Relaxed surfaces of CaNi4O8 (R-3m)

Miller indices refer to the conventional cell with roughly a = 5.7 Å, c = 16.7 Å. A slab's termination, or an adsorbate's site, needn't be the most stable one. Unless it was free, the lattice is the bulk crystal's, which may come from another functional.

A (02-21) slab (10 Ca, 40 Ni and 80 O atoms), relaxed in r2SCAN+rVV10+U:
130
Lattice="11.2928 0 0 -2.8232 11.2142 0 0 0 27.115" pbc="T T F"
O 7.08 8.4 7.914
O 1.374 8.45 8.034
O -1.352 8.451 8.021
O 4.219 8.539 8.037
O 8.474 2.986 8.11
O -0.028 3.065 8.127
O 2.834 3.121 8.131
O 5.687 3.055 8.123
Ni -0.001 7.409 8.692
Ni 2.816 7.548 8.734
Ni 8.47 7.532 8.697
Ni 5.673 7.643 8.732
Ni 7.065 2.042 8.794
Ni 1.41 2.12 8.752
Ni 4.25 2.114 8.754
Ni 9.884 2.051 8.796
Ca -0.013 10.047 8.954
O 2.828 0.989 9.207
O 0.035 0.984 9.428
O 5.623 0.976 9.437
O -1.426 6.416 9.43
O 1.44 6.419 9.434
O 4.256 6.513 9.415
O 7.031 6.506 9.407
O 8.476 0.988 9.461
Ca -0.002 4.57 9.929
Ca 5.655 4.595 9.878
O 1.315 2.813 10.581
O 4.354 2.819 10.58
O 6.981 2.787 10.615
O 9.972 2.8 10.602
O 0.002 8.292 10.559
O 2.819 8.308 10.577
O 5.646 8.298 10.615
O 8.481 8.296 10.569
Ni 2.832 1.669 11.144
Ni -1.419 7.203 11.144
Ni 7.063 7.214 11.148
Ni 5.642 1.643 11.179
Ni 0.011 1.651 11.168
Ni 8.466 1.656 11.166
Ni 1.422 7.205 11.151
Ni 4.235 7.213 11.153
O 0.006 6.118 11.681
O 5.647 6.117 11.669
O 1.325 0.485 11.824
O 4.328 0.473 11.841
O 6.974 0.492 11.84
O 9.945 0.521 11.814
O 2.815 6.132 11.803
O 8.48 6.13 11.796
Ca 8.415 9.829 12.332
Ca 2.871 9.82 12.371
O 0.006 2.294 12.947
O 8.452 2.287 12.938
O -1.508 7.941 12.854
O 1.507 7.941 12.857
O 4.142 7.93 12.869
O 7.153 7.93 12.863
O 2.84 2.284 13.038
O 5.641 2.279 12.964
Ni 9.886 1.217 13.544
Ni 1.412 1.204 13.557
Ni 4.23 1.191 13.571
Ni 7.058 1.204 13.557
Ni 0 6.812 13.557
Ni 2.82 6.81 13.561
Ni 5.646 6.812 13.557
Ni 8.473 6.813 13.554
O -0.017 0.124 14.077
O 2.817 0.115 14.168
O 5.664 0.122 14.177
O 8.475 0.13 14.151
O 7.151 5.693 14.246
O 1.508 5.682 14.261
O 4.14 5.693 14.252
O 9.786 5.682 14.258
Ca 8.422 3.803 14.744
Ca 2.878 3.794 14.783
O 1.498 1.924 15.291
O 4.171 1.888 15.301
O 7.142 1.917 15.275
O 9.788 1.936 15.274
O 2.813 7.493 15.319
O 8.478 7.491 15.312
O -0.006 7.505 15.434
O 5.646 7.506 15.446
Ni 2.812 0.757 15.947
Ni 5.65 0.753 15.949
Ni 8.474 0.766 15.936
Ni -0.009 0.74 15.971
Ni -1.422 6.418 15.964
Ni 1.419 6.42 15.971
Ni 4.23 6.409 15.967
Ni 7.058 6.41 15.962
O 2.812 5.327 16.546
O 5.647 5.325 16.5
O 8.474 5.315 16.538
O -1.315 10.81 16.534
O 1.321 10.823 16.513
O 4.312 10.836 16.5
O 6.939 10.804 16.535
O -0.002 5.331 16.556
Ca 5.638 9.028 17.237
Ca 0.002 9.053 17.186
O 2.788 1.425 17.687
O 5.639 1.421 17.654
O 8.493 1.432 17.678
O 4.262 7.117 17.708
O 7.037 7.11 17.7
O -1.44 7.204 17.681
O 1.426 7.207 17.685
O -0.005 1.42 17.908
Ca 0.013 3.576 18.161
Ni 4.232 0.358 18.319
Ni 7.051 0.367 18.321
Ni 1.413 0.289 18.363
Ni 9.866 0.295 18.36
Ni 5.619 5.98 18.383
Ni 2.823 6.091 18.418
Ni 8.477 6.075 18.381
Ni 0.001 6.214 18.423
O 8.459 10.502 18.984
O 0.028 10.558 18.988
O 2.819 10.637 19.005
O 5.606 10.568 18.992
O 7.074 5.084 19.078
O 1.352 5.172 19.094
O 9.919 5.173 19.08
O 4.213 5.223 19.201

A (01-15) slab (8 Ca, 32 Ni and 64 O atoms), relaxed in r2SCAN+rVV10+U with the first 38 atoms held:
104
Lattice="10.2551 0 0 -3.1089 10.8564 0 0 0 26.0263" pbc="T T F"
O 0.678 3.131 11.549
O -0.876 8.559 11.549
O 1.396 0.4 11.644
O -0.159 5.828 11.644
Ni 2.17 2.09 11.972
Ni 1.393 4.804 11.972
Ca 6.52 4.804 11.972
Ni 0.615 7.518 11.972
Ni -0.162 10.232 11.972
Ca 4.966 10.232 11.972
O 2.944 3.78 12.3
O 1.389 9.208 12.3
O 3.662 1.049 12.394
O 2.107 6.477 12.394
O 9.279 1.095 13.013
O 8.453 3.983 13.013
O 7.725 6.523 13.013
O 6.898 9.411 13.013
Ni 0.615 0.176 13.348
Ni -0.162 2.89 13.348
Ni -0.939 5.604 13.348
Ni -1.716 8.319 13.348
O 1.479 1.798 13.682
O 0.652 4.686 13.682
O -0.076 7.226 13.682
O -0.902 10.114 13.682
O 6.27 4.732 14.301
O 4.715 10.16 14.301
O 6.988 2.001 14.395
O 5.433 7.429 14.395
Ca 3.411 0.977 14.723
Ni 8.539 0.977 14.723
Ni 7.762 3.691 14.723
Ca 1.857 6.405 14.723
Ni 6.984 6.405 14.723
Ni 6.207 9.119 14.723
O 8.536 5.381 15.052
O 6.981 10.809 15.052
O 7.718 0.695 7.677
O 6.164 6.123 7.677
Ni 8.599 2.261 8.1
Ni 7.929 5.182 8.135
Ni 7.044 7.689 8.1
Ni 6.375 10.61 8.135
O -0.029 1.484 8.153
O -0.963 3.921 8.245
O -1.583 6.912 8.153
O -2.517 9.349 8.245
O 5.308 1.469 9.017
O 4.516 4.185 8.973
O 3.753 6.897 9.017
O 2.962 9.613 8.973
Ca 0.927 3.229 9.156
Ca -0.628 8.657 9.156
Ni 6.865 0.444 9.301
Ni 6.045 3.147 9.345
Ni 5.311 5.872 9.301
Ni 4.491 8.575 9.345
O 7.555 2.147 9.676
O 6.812 4.814 9.7
O 6 7.575 9.676
O 5.257 10.242 9.7
O 2.859 2.37 10.27
O 2.179 4.99 10.277
O 1.304 7.799 10.27
O 0.625 10.418 10.277
Ni 3.729 3.983 10.64
Ni 2.175 9.411 10.64
Ni 4.525 1.28 10.689
Ni 2.971 6.708 10.689
O 6.135 0.148 11.037
O 4.581 5.576 11.037
O 5.199 2.998 11.141
O 3.644 8.426 11.141
O 9.252 2.65 15.122
O 7.698 8.078 15.122
O 5.423 0.183 15.559
O 4.697 2.711 15.559
O 3.869 5.611 15.559
O 3.143 8.139 15.559
Ni 5.377 4.475 16.019
Ni 3.823 9.904 16.019
Ni 6.199 1.774 16.064
Ni 4.645 7.202 16.064
O 7.815 0.842 16.449
O 7.073 3.422 16.449
O 6.261 6.27 16.449
O 5.519 8.85 16.449
O 2.177 3.558 16.963
O 0.623 8.986 16.963
O 3.059 0.874 17.095
O 1.505 6.302 17.095
Ca 9.151 2.621 17.287
Ca 7.596 8.049 17.287
Ni 3.793 2.53 17.354
Ni 3.004 5.285 17.354
Ni 2.238 7.959 17.354
Ni 1.449 10.713 17.354
O 1.023 3.226 17.626
O -0.532 8.654 17.626
O 5.396 1.543 17.711
O 4.538 4.234 17.663
O 3.842 6.971 17.711
O 2.983 9.662 17.663

A (11-29) slab (8 Ca, 32 Ni and 64 O atoms, net moment 2 μB), relaxed in r2SCAN+rVV10+U with the first 37 atoms held:
104
Lattice="9.7798 0 0 -1.63 10.1247 0 0 0 27.2963" pbc="T T F"
O 0 2.682 11.409
O 4.994 2.658 11.445
Ni 0.815 4.384 11.387
Ni 5.705 4.384 11.387
Ca 0 9.447 11.387
O 4.127 7.216 12.052
O 7.283 3.764 12.169
Ni 3.26 5.565 12.16
Ni 8.15 5.565 12.16
O -0.763 7.367 12.151
O 2.393 3.915 12.268
Ca 6.52 1.684 12.934
Ni 0.815 6.746 12.934
Ni 5.705 6.746 12.934
O 6.52 8.448 12.911
O 1.526 8.472 12.875
O 0.104 5.02 12.992
O 4.89 5.044 12.956
O -0.763 9.577 13.599
O 2.393 6.125 13.716
Ni 3.26 7.927 13.707
Ni 8.15 7.927 13.707
O 4.127 9.728 13.698
O 7.283 6.276 13.815
O 8.046 0.709 14.422
O 3.26 0.685 14.458
Ca 1.63 4.045 14.48
O 0 7.405 14.503
O 4.994 7.382 14.539
Ni 0.815 9.108 14.48
Ni 5.705 9.108 14.48
O 5.757 1.814 15.146
O 0.867 1.965 15.244
Ni 0 0.164 15.254
Ni 4.89 0.164 15.254
O 7.283 8.487 15.263
O 2.393 8.638 15.362
O 7.549 9.993 7.48
O 4.095 0.228 7.6
Ni 1.797 8.508 7.828
O -0.878 7.892 7.903
O 3.527 8.038 8.138
Ni 7.076 8.362 8.076
O 1.665 1.35 8.35
O 6.544 1.364 8.327
Ni -0.644 9.697 8.324
Ni 4.099 9.776 8.296
O 6.545 6.721 8.391
Ca 8.399 5.702 8.509
O 5.706 9.197 9.037
Ni 8.183 0.787 9.06
O 4.072 2.53 9.126
O 8.97 2.537 9.067
Ni 3.298 0.845 9.152
O 0.889 9.278 9.287
Ca 4.812 7.094 9.738
O 1.609 3.693 9.846
O 6.563 3.755 9.819
Ni 0.818 1.996 9.861
Ni 5.73 2.019 9.853
O 0.019 0.313 9.961
O 4.893 0.394 10.009
O -0.747 4.838 10.498
Ni 8.157 3.175 10.617
O 4.118 4.985 10.614
O 2.362 1.397 10.709
O 7.296 1.545 10.744
Ni 3.263 3.169 10.687
O 6.408 6.108 11.328
O 1.633 6.095 11.364
O 3.262 3.019 15.927
Ca 6.614 6.327 15.939
Ni 2.461 1.338 16.027
Ni 7.359 1.377 16.03
O 8.221 3.023 15.978
O 0.089 9.747 16.077
O 4.905 9.763 16.07
O 5.919 4.298 16.544
O 0.902 4.15 16.64
Ni 4.944 2.568 16.723
O 4.029 0.703 16.809
Ni 0.028 2.521 16.827
O 8.87 0.864 16.939
O 3.277 5.39 17.425
O 8.245 5.455 17.431
Ni 2.49 3.708 17.528
Ni 7.406 3.777 17.516
Ca 1.391 8.58 17.519
O 1.674 1.987 17.58
O 6.575 2.063 17.567
O 5.576 6.739 17.994
Ni 4.927 4.977 18.118
Ca 5.833 9.152 18.191
O 4.157 3.274 18.269
O 9.01 3.258 18.34
Ni 0.081 4.961 18.252
O 0.756 6.647 18.399
O 3.459 8.69 18.692
Ni 7.181 6.353 18.815
O 7.572 8.039 18.88
O 1.649 4.316 19.048
O 6.55 4.54 18.979
Ni 2.452 6.08 19.043
O 3.456 7.663 19.544

A (01-11) slab (8 Ca, 32 Ni and 64 O atoms, net moment 1.8 μB), relaxed in r2SCAN+rVV10+U with the first 39 atoms held:
104
Lattice="5.6464 0 0 2.8232 17.3462 0 0 0 27.8141" pbc="T T F"
O 2.823 4.773 11.665
Ni 2.823 11.468 11.933
Ni 5.646 11.468 11.933
O 5.646 0.818 12.202
O 2.823 0.83 12.314
O 4.145 10.27 12.485
O 7.148 10.27 12.485
Ca 2.823 8.348 12.715
Ni 4.235 17.021 12.715
Ni 7.058 17.021 12.715
O 1.502 6.426 12.946
O 4.145 6.426 12.946
O 2.823 15.866 13.117
O 5.646 15.878 13.229
Ni 2.823 5.227 13.497
Ni 5.646 5.227 13.497
O 2.823 11.922 13.765
O 5.646 11.934 13.878
O 1.502 4.028 14.049
O 4.145 4.028 14.049
Ca 2.823 2.106 14.279
Ni 4.235 10.779 14.279
Ni 7.058 10.779 14.279
O 1.502 0.184 14.51
O 4.145 0.184 14.51
O 2.823 9.624 14.681
O 5.646 9.636 14.793
Ni 2.823 16.332 15.061
Ni 5.646 16.332 15.061
O 2.823 5.681 15.329
O 5.646 5.693 15.441
O 4.325 15.133 15.612
O 6.968 15.133 15.612
Ni 1.412 4.538 15.843
Ni 4.235 4.538 15.843
Ca 5.646 13.211 15.843
O 4.325 11.289 16.073
O 6.968 11.289 16.073
O 2.823 3.383 16.244
O 2.823 2.129 7.55
O 5.646 2.15 7.579
Ni 1.413 1.097 8.111
Ni 4.234 1.097 8.111
O 1.377 7.533 8.215
O 4.27 7.533 8.215
O 2.823 17.296 8.621
Ni 5.646 6.42 8.739
O 5.646 17.323 8.658
Ni 2.823 6.519 8.782
O 2.823 13.311 9.112
O 5.646 13.316 9.121
O 1.428 5.343 9.347
O 4.218 5.343 9.347
Ca 5.646 8.993 9.297
Ca 5.646 3.436 9.568
Ni 4.231 12.25 9.601
Ni 7.062 12.25 9.601
O 5.646 11.062 9.914
O 1.325 1.617 10.017
O 4.321 1.617 10.017
O 2.823 11.03 10.102
Ni 2.823 0.435 10.436
Ni 5.646 0.395 10.41
O 2.823 7.077 10.728
O 5.646 7.065 10.704
O 4.172 16.54 10.918
O 7.12 16.54 10.918
Ca 2.823 14.598 11.056
Ni 1.42 5.913 11.153
Ni 4.226 5.913 11.153
O 5.646 4.764 11.533
O 4.137 12.684 11.496
O 7.156 12.684 11.496
O 5.646 3.389 16.223
Ni 2.823 10.034 16.56
Ni 5.646 10.065 16.585
O 5.646 16.841 16.854
O 4.325 8.84 16.981
O 6.968 8.84 16.981
O 2.823 16.854 16.98
Ni 4.238 15.706 17.397
Ni 7.055 15.706 17.397
Ca 5.646 6.96 17.454
O 1.41 4.993 17.668
O 4.236 4.993 17.668
O 2.823 14.592 17.868
O 5.646 14.572 17.861
Ni 2.823 3.79 18.202
Ni 5.646 3.824 18.187
O 2.823 10.488 18.337
O 5.646 10.514 18.373
Ca 5.646 0.956 18.747
O 1.385 2.761 18.783
O 4.261 2.761 18.783
Ni 4.235 9.367 18.881
Ni 7.058 9.367 18.881
O 4.22 16.301 19.17
O 7.073 16.301 19.17
O 2.823 8.33 19.435
O 5.646 8.312 19.408
Ni 2.823 15.153 19.785
Ni 5.646 15.178 19.802
O 4.268 14.299 20.542
O 7.025 14.299 20.542

A (01-15) slab (8 Ca, 32 Ni and 64 O atoms, net moment 12 μB), relaxed in r2SCAN+rVV10+U with the first 40 atoms held:
104
Lattice="5.6464 0 0 0 19.7176 0 0 0 26.0263" pbc="T T F"
O 0 3.288 11.215
O 2.823 13.147 11.215
O 2.823 3.226 11.309
O 0 13.085 11.309
Ni 1.412 4.436 11.637
Ni 4.235 4.436 11.637
Ca 0 9.365 11.637
Ni 1.412 14.294 11.637
Ni 4.235 14.294 11.637
Ca 2.823 19.224 11.637
O 0 5.645 11.966
O 2.823 15.504 11.966
O 2.823 5.583 12.06
O 0 15.442 12.06
O 1.502 1.138 12.679
O 4.145 1.138 12.679
O 1.321 10.997 12.679
O 4.325 10.997 12.679
Ni 0 2.414 13.013
Ni 2.823 2.414 13.013
Ni 0 12.273 13.013
Ni 2.823 12.273 13.013
O 1.502 3.691 13.348
O 4.145 3.691 13.348
O 1.321 13.55 13.348
O 4.325 13.55 13.348
O 0 9.105 13.966
O 2.823 18.963 13.966
O 2.823 9.043 14.061
O 0 18.901 14.061
Ni 1.412 0.393 14.389
Ni 4.235 0.393 14.389
Ca 2.823 5.323 14.389
Ni 1.412 10.252 14.389
Ni 4.235 10.252 14.389
Ca 0 15.181 14.389
O 2.823 1.603 14.717
O 0 11.461 14.717
O 0 1.541 14.811
O 2.823 11.399 14.811
O 2.195 12.849 6.703
O 3.452 12.849 6.703
Ni 0 1.111 7.865
O 1.339 2.327 7.982
O 4.308 2.327 7.982
O 0 17.13 8.57
O 2.823 17.075 8.608
Ni 2.823 1.652 8.72
Ca 0 3.93 8.722
O 0 7.336 8.698
O 2.823 7.363 8.735
Ni 1.407 18.296 8.907
Ni 4.239 18.296 8.907
Ni 1.422 8.584 9.007
Ni 4.225 8.584 9.007
Ca 2.823 13.382 9.009
O 2.823 9.77 9.097
O 0 19.482 9.11
O 2.823 19.525 9.208
O 0 9.736 9.278
O 1.483 15.014 9.915
O 4.164 15.014 9.915
O 1.374 5.275 9.964
O 4.272 5.275 9.964
Ni 0 6.521 10.347
Ni 0 16.34 10.31
Ni 2.823 16.307 10.29
Ni 2.823 6.547 10.391
O 1.521 17.515 10.747
O 4.125 17.515 10.747
O 1.33 7.687 10.835
O 4.316 7.687 10.835
O 1.493 7 15.191
O 4.153 7 15.191
O 1.302 16.89 15.28
O 4.345 16.89 15.28
Ni 0 8.14 15.636
Ni 2.823 8.166 15.679
Ni 0 18.098 15.736
Ni 2.823 18.066 15.716
O 1.449 9.413 16.062
O 4.197 9.413 16.062
O 1.341 19.391 16.111
O 4.306 19.391 16.111
O 2.823 4.951 16.748
O 0 14.88 16.818
O 0 4.918 16.929
O 2.823 14.923 16.916
Ca 0 1.306 17.017
Ni 1.402 6.104 17.02
Ni 4.245 6.104 17.02
Ni 1.416 16.109 17.119
Ni 4.231 16.109 17.119
O 0 7.325 17.291
O 2.823 7.351 17.328
Ca 2.823 10.757 17.305
Ni 0 13.035 17.306
O 0 17.33 17.418
O 2.823 17.275 17.457
O 1.485 12.361 18.044
O 4.162 12.361 18.044
Ni 2.823 13.577 18.162
O 0.629 1.839 19.323
O 5.018 1.839 19.323

A (02-21) slab (10 Ca, 40 Ni and 80 O atoms, net moment 2 μB), relaxed in r2SCAN+rVV10+U with the first 52 atoms held:
130
Lattice="11.2928 0 0 -2.8232 11.2142 0 0 0 26.6187" pbc="T T F"
Ni 0 1.56 11.138
Ni 2.823 1.56 11.138
Ni 5.646 1.56 11.138
Ni 8.47 1.56 11.138
Ni -1.412 7.167 11.138
Ni 1.412 7.167 11.138
Ni 4.235 7.167 11.138
Ni 7.058 7.167 11.138
O 0 6.079 11.697
O 5.646 6.079 11.697
O 2.823 6.107 11.806
O 8.47 6.107 11.806
O 1.321 0.449 11.852
O 4.325 0.449 11.852
O 6.968 0.449 11.852
O 9.971 0.449 11.852
Ca 2.823 9.793 12.348
Ca 8.47 9.793 12.348
O -1.502 7.922 12.844
O 1.502 7.922 12.844
O 4.145 7.922 12.844
O 7.148 7.922 12.844
O 0 2.265 12.89
O 5.646 2.265 12.89
O 2.823 2.292 12.999
O 8.47 2.292 12.999
Ni 1.412 1.204 13.557
Ni 4.235 1.204 13.557
Ni 7.058 1.204 13.557
Ni 9.881 1.204 13.557
Ni 0 6.812 13.557
Ni 2.823 6.812 13.557
Ni 5.646 6.812 13.557
Ni 8.47 6.812 13.557
O 0 0.117 14.116
O 5.646 0.117 14.116
O 2.823 0.144 14.225
O 8.47 0.144 14.225
O 1.502 5.701 14.271
O 4.145 5.701 14.271
O 7.148 5.701 14.271
O 9.791 5.701 14.271
Ca 2.823 3.83 14.767
Ca 8.47 3.83 14.767
O 1.502 1.959 15.263
O 4.145 1.959 15.263
O 7.148 1.959 15.263
O 9.791 1.959 15.263
O 2.823 7.516 15.308
O 8.47 7.516 15.308
O 0 7.544 15.418
O 5.646 7.544 15.418
O -1.378 8.372 8.011
O 1.376 8.372 8.012
O 4.269 8.373 8.011
O 7.022 8.372 8.013
O 2.823 3.034 8.094
O 8.469 3.033 8.094
O 0 3.052 8.119
O 5.646 3.052 8.119
Ni 1.408 2.049 8.726
Ni 4.238 2.049 8.725
Ni 7.054 2.049 8.725
Ni 9.885 2.048 8.725
Ni -0.002 7.339 8.679
Ni 5.645 7.339 8.679
Ni 2.823 7.442 8.711
Ni 8.47 7.442 8.711
Ca -0.003 9.972 8.886
Ca 5.644 9.972 8.886
O 2.823 0.904 9.172
O 8.469 0.904 9.172
O 0 0.897 9.368
O 5.646 0.897 9.368
O -1.425 6.353 9.433
O 1.424 6.355 9.431
O 4.221 6.353 9.433
O 7.07 6.355 9.431
Ca -0.001 4.495 9.964
Ca 5.645 4.495 9.964
O 1.312 2.711 10.541
O 4.334 2.71 10.542
O 6.958 2.711 10.541
O 9.98 2.71 10.542
O 0 8.248 10.538
O 5.646 8.248 10.538
O 2.824 8.257 10.557
O 8.47 8.257 10.557
Ni 0.005 0.791 15.92
Ni 2.83 0.824 15.94
Ni 5.654 0.792 15.918
Ni 8.48 0.821 15.937
Ni 1.413 6.447 15.971
Ni 7.06 6.448 15.971
Ni -1.412 6.453 15.971
Ni 4.234 6.454 15.972
O -0.003 5.381 16.537
O 5.643 5.382 16.537
O -1.307 10.878 16.514
O 1.337 10.888 16.502
O 4.336 10.879 16.51
O 6.991 10.886 16.481
O 2.829 5.37 16.563
O 8.475 5.37 16.563
Ca 0.006 9.098 17.215
Ca 5.658 9.108 17.207
O 0.012 1.495 17.618
O 2.831 1.524 17.646
O 5.655 1.494 17.615
O 8.487 1.522 17.646
O -1.393 7.202 17.684
O 1.39 7.188 17.696
O 4.254 7.206 17.683
O 7.037 7.191 17.695
Ni 1.42 0.453 18.303
Ni 4.241 0.459 18.31
Ni 7.068 0.464 18.311
Ni 9.891 0.476 18.33
Ni 0.003 6.101 18.399
Ni 5.65 6.105 18.399
Ni 2.809 6.153 18.425
Ni 8.454 6.152 18.425
O 0.008 10.7 18.974
O 2.833 10.722 18.996
O 5.661 10.715 18.987
O 8.486 10.707 18.988
O 9.868 5.247 19.204
O 1.423 5.332 19.221
O 4.224 5.25 19.202
O 7.068 5.332 19.219

A (0 1 -1 11) slab (8 Ca, 32 Ni and 64 O atoms, net moment 2.1 μB), relaxed in r2SCAN+rVV10+U with the first 39 atoms held:
104
Lattice="5.6464 0 0 2.8232 18.7683 0 0 0 27.3233" pbc="T T F"
O 5.646 5.855 11.809
O 5.646 17.919 11.846
Ni 2.823 2.46 11.864
Ni 5.646 2.46 11.864
O 2.823 5.768 11.881
O 2.823 17.832 11.918
Ni 1.412 0.124 12.586
Ni 4.235 0.124 12.586
O 1.502 3.582 12.558
O 4.145 3.582 12.558
Ca 5.646 9.508 12.586
O 4.145 15.434 12.615
O 7.148 15.434 12.615
O 5.646 1.097 13.327
O 2.823 1.184 13.255
O 2.823 13.248 13.291
Ni 2.823 16.557 13.309
Ni 5.646 16.557 13.309
O 5.646 13.161 13.363
Ca 2.823 4.837 14.032
Ni 4.235 14.221 14.032
Ni 7.058 14.221 14.032
O 4.145 17.679 14.003
O 7.148 17.679 14.003
O 4.325 10.763 14.06
O 6.968 10.763 14.06
O 5.646 8.576 14.737
O 2.823 15.281 14.7
O 2.823 8.489 14.809
Ni 2.823 11.885 14.754
Ni 5.646 11.885 14.754
O 5.646 15.194 14.772
O 4.325 13.008 15.449
O 6.968 13.008 15.449
Ca 5.646 0.165 15.477
O 1.502 6.091 15.506
O 4.145 6.091 15.506
Ni 4.235 9.549 15.477
Ni 7.058 9.549 15.477
O 2.823 13.185 7.862
O 5.646 13.176 7.865
O 4.254 10.878 8.443
O 7.039 10.878 8.443
Ni 4.25 14.285 8.475
Ni 7.043 14.285 8.475
O 5.646 15.432 8.876
O 5.646 8.459 9.047
O 2.823 8.598 8.967
Ni 2.823 11.877 9.149
O 2.823 15.326 9.07
Ni 5.646 11.894 9.187
Ni 4.226 9.521 9.713
Ni 7.067 9.521 9.713
O 1.409 6.089 9.781
O 4.238 6.089 9.781
O 4.219 12.826 9.949
O 7.074 12.826 9.949
Ca 5.646 18.652 9.857
O 5.646 3.848 10.423
Ni 5.646 7.143 10.404
Ni 2.823 7.162 10.422
O 2.823 3.725 10.484
O 2.823 10.499 10.452
O 5.646 10.503 10.49
O 1.512 1.298 11.126
O 4.134 1.298 11.126
Ni 1.41 4.807 11.134
Ni 4.236 4.807 11.134
O 1.383 8.227 11.084
O 4.264 8.227 11.084
Ca 2.823 14.244 11.134
O 5.646 3.801 16.207
O 2.823 3.872 16.174
Ni 5.646 7.187 16.193
O 2.823 10.546 16.225
O 5.646 10.623 16.167
Ni 2.823 7.179 16.255
O 1.318 1.371 16.88
O 4.329 1.371 16.88
Ni 1.423 4.83 16.916
Ni 4.223 4.83 16.916
Ca 5.646 14.478 16.921
O 1.463 8.368 16.96
O 4.183 8.368 16.96
O 2.823 17.874 17.488
O 5.646 17.903 17.506
Ni 2.823 2.405 17.601
Ni 5.646 2.432 17.584
O 2.823 5.768 17.736
O 5.646 5.809 17.718
Ca 2.823 9.551 18.093
Ni 1.417 0.07 18.273
Ni 4.229 0.07 18.273
O 1.346 3.561 18.317
O 4.3 3.561 18.317
O 4.27 15.358 18.464
O 7.023 15.358 18.464
Ni 2.823 16.452 18.906
O 2.823 1.013 19.022
O 5.646 1.164 18.954
Ni 5.646 16.493 18.981
Ca 5.646 4.619 19.544
O 4.21 17.552 19.59
O 7.083 17.552 19.59

A (0 1 -1 11) slab (8 Ca, 32 Ni and 64 O atoms, net moment 4.5 μB), relaxed in r2SCAN+rVV10+U with the first 46 atoms held:
104
Lattice="5.6464 0 0 2.8232 18.7683 0 0 0 27.9998" pbc="T T F"
Ca 5.646 4.754 11.846
Ni 4.235 14.138 11.846
Ni 7.058 14.138 11.846
O 4.325 17.596 11.818
O 6.968 17.596 11.818
O 4.145 10.68 11.875
O 7.148 10.68 11.875
O 5.646 15.198 12.515
O 5.646 8.407 12.623
O 2.823 8.494 12.551
Ni 2.823 11.802 12.569
Ni 5.646 11.802 12.569
O 2.823 15.111 12.586
Ca 2.823 0.083 13.291
O 1.321 6.009 13.32
O 4.325 6.009 13.32
Ni 4.235 9.467 13.291
Ni 7.058 9.467 13.291
O 4.145 12.925 13.263
O 7.148 12.925 13.263
O 5.646 3.822 13.997
Ni 2.823 7.131 14.014
Ni 5.646 7.131 14.014
O 5.646 10.44 14.032
O 2.823 10.527 13.96
O 2.823 3.735 14.068
Ni 1.412 4.795 14.737
Ni 4.235 4.795 14.737
O 1.321 8.253 14.708
O 4.325 8.253 14.708
Ca 2.823 14.18 14.737
O 1.502 1.337 14.765
O 4.145 1.337 14.765
O 5.646 5.855 15.405
O 5.646 17.919 15.442
Ni 2.823 2.46 15.46
Ni 5.646 2.46 15.46
O 2.823 5.768 15.477
O 2.823 17.832 15.514
Ni 1.412 0.124 16.182
Ni 4.235 0.124 16.182
O 1.502 3.582 16.154
O 4.145 3.582 16.154
Ca 5.646 9.508 16.182
O 4.145 15.434 16.211
O 7.148 15.434 16.211
Ca 5.646 0.359 7.825
O 2.823 3.806 8.496
O 5.646 3.75 8.482
O 1.362 1.408 9.038
O 4.285 1.408 9.038
Ni 1.423 4.892 9.124
Ni 4.223 4.892 9.124
Ca 5.646 14.192 9.252
O 2.823 6.065 9.464
O 2.823 17.888 9.6
O 5.646 17.932 9.582
O 5.646 5.926 9.711
Ni 2.823 2.526 9.833
Ni 5.646 2.482 9.824
Ni 1.423 0.094 10.413
Ni 4.224 0.094 10.413
O 4.29 15.352 10.369
O 7.003 15.352 10.369
O 1.329 3.456 10.603
O 4.317 3.456 10.603
Ca 2.823 9.265 10.645
O 2.823 1.105 11.136
O 5.646 13.138 11.082
O 2.823 13.161 11.064
Ni 2.823 16.502 11.138
Ni 5.646 16.512 11.075
O 5.646 1.085 11.15
O 2.823 1.19 16.842
Ni 5.646 16.573 16.829
O 5.646 1.088 16.869
Ni 2.823 16.573 16.904
O 2.823 13.221 16.965
O 5.646 13.233 16.957
O 4.185 17.634 17.539
O 7.108 17.634 17.539
O 4.294 10.908 17.589
O 6.999 10.908 17.589
Ni 4.237 14.258 17.645
Ni 7.055 14.258 17.645
Ca 2.823 4.971 17.69
O 5.646 8.634 18.211
O 2.823 8.676 18.175
O 5.646 15.334 18.225
Ni 2.823 11.923 18.311
Ni 5.646 11.945 18.333
O 2.823 15.306 18.296
Ni 4.232 9.595 18.964
Ni 7.061 9.595 18.964
O 4.274 12.995 19.009
O 7.019 12.995 19.009
O 1.445 6.135 19.054
O 4.201 6.135 19.054
Ni 2.823 7.239 19.601
Ni 5.646 7.187 19.578
O 2.823 10.634 19.635
O 5.646 10.638 19.662
O 1.403 8.289 20.257
O 4.244 8.289 20.257
